Relaxed structures: Fm-3m Co2FeAl(100) on P4/nmm PrOCl(001)

1 cell of Co2FeAl(100) on 1 of PrOCl(001), with [01-1] along [100]; the film is strained by +1.9% and +1.9% in the plane and −2.1% along its normal. The learned potential PET-MAD placed the film on the substrate, for up to three pairs of terminations. DFT then relaxed up to 6 Å on each side of the interface, with the rest of the substrate held and the rest of the film rigid, and the same atoms of each slab alone.

The interface (5 Al, 6 Cl, 10 Co, 5 Fe, 6 O and 6 Pr atoms), relaxed in r2SCAN+rVV10:
38
Lattice="4.0679 0 0 0 4.0679 0 0 0 48" pbc="T T F"
Cl 2.034 0.002 7.142
Pr 0.004 2.033 8.565
O 0.006 0.001 9.795
O 2.038 2.034 9.792
Pr 2.035 0.001 11.016
Cl 0 2.034 12.389
Cl 2.034 0 14.137
Pr 0 2.034 15.466
O 0 0 16.665
O 2.034 2.034 16.665
Pr 2.034 0 17.864
Cl 0 2.034 19.193
Cl 2.034 0 20.941
Pr 0.003 2.031 22.265
O 2.037 2.031 23.467
O 0.003 4.065 23.467
Pr 2.037 4.065 24.668
Cl 0.007 2.028 25.985
Fe 0.018 2.025 28.536
Al 2.051 4.058 28.542
Co 2.052 2.024 29.848
Co 0.018 4.059 29.848
Al 0.018 2.025 31.293
Fe 2.052 4.059 31.31
Co 2.052 2.024 32.661
Co 0.018 4.059 32.661
Fe 0.019 2.024 34.069
Al 2.053 4.058 34.069
Co 2.053 2.024 35.449
Co 0.019 4.058 35.449
Al 0.019 2.024 36.83
Fe 2.053 4.058 36.83
Co 2.053 2.024 38.211
Co 0.019 4.058 38.211
Fe 0.019 2.024 39.592
Al 2.053 4.058 39.592
Co 2.053 2.024 40.973
Co 0.019 4.058 40.973

The strained slab of Fm-3m Co2FeAl(100) alone (5 Al, 10 Co and 5 Fe atoms), relaxed in r2SCAN+rVV10:
20
Lattice="4.0679 0 0 0 4.0679 0 0 0 25.6" pbc="T T F"
Al 2.066 4.045 6.542
Fe 0.033 2.011 6.63
Co 2.067 2.011 7.858
Co 0.032 4.045 7.858
Al 0.033 2.011 9.333
Fe 2.067 4.045 9.348
Co 2.067 2.011 10.696
Co 0.033 4.045 10.696
Fe 0.033 2.011 12.11
Al 2.067 4.045 12.11
Co 2.067 2.011 13.49
Co 0.033 4.045 13.49
Al 0.033 2.011 14.871
Fe 2.067 4.045 14.871
Co 2.067 2.011 16.252
Co 0.033 4.045 16.252
Fe 0.033 2.011 17.633
Al 2.067 4.045 17.633
Co 2.067 2.011 19.014
Co 0.033 4.045 19.014

The interface (5 Al, 6 Cl, 10 Co, 5 Fe, 6 O and 6 Pr atoms), relaxed in r2SCAN+rVV10:
38
Lattice="4.0679 0 0 0 4.0679 0 0 0 48" pbc="T T F"
Cl 2.034 0.002 7.25
Pr 0.004 2.033 8.674
O 0.006 0.001 9.904
O 2.038 2.034 9.901
Pr 2.035 0.001 11.124
Cl 0 2.034 12.498
Cl 2.034 0 14.246
Pr 0 2.034 15.574
O 0 0 16.774
O 2.034 2.034 16.774
Pr 2.034 0 17.973
Cl 0 2.034 19.302
Cl 2.034 0 21.049
Pr 0.007 2.03 22.377
O 2.043 2.033 23.578
O 0.006 4.063 23.578
Pr 2.038 0 24.783
Cl 0.021 2.024 26.081
Co 0.173 1.72 28.456
Co 2.237 0.124 28.591
Fe 2.224 2.015 29.906
Al 0.199 3.915 29.956
Co 0.192 1.931 31.309
Co 2.226 3.995 31.332
Al 2.226 1.954 32.71
Fe 0.192 3.98 32.712
Co 0.192 1.949 34.1
Co 2.227 3.983 34.1
Fe 2.227 1.949 35.481
Al 0.192 3.983 35.481
Co 0.192 1.949 36.862
Co 2.227 3.983 36.862
Al 2.227 1.949 38.243
Fe 0.192 3.983 38.243
Co 0.192 1.949 39.623
Co 2.227 3.983 39.623
Fe 2.227 1.949 41.004
Al 0.192 3.983 41.004

The strained slab of Fm-3m Co2FeAl(100) alone (5 Al, 10 Co and 5 Fe atoms), relaxed in r2SCAN+rVV10:
20
Lattice="4.0679 0 0 0 4.0679 0 0 0 25.6" pbc="T T F"
Co 0.395 1.947 6.446
Co 2.429 3.981 6.446
Al 0.395 3.981 7.919
Fe 2.429 1.947 7.965
Co 0.395 1.947 9.32
Co 2.429 3.981 9.321
Al 2.429 1.947 10.729
Fe 0.395 3.981 10.722
Co 0.395 1.947 12.11
Co 2.429 3.981 12.11
Fe 2.429 1.947 13.49
Al 0.395 3.981 13.49
Co 0.395 1.947 14.871
Co 2.429 3.981 14.871
Al 2.429 1.947 16.252
Fe 0.395 3.981 16.252
Co 0.395 1.947 17.633
Co 2.429 3.981 17.633
Fe 2.429 1.947 19.014
Al 0.395 3.981 19.014
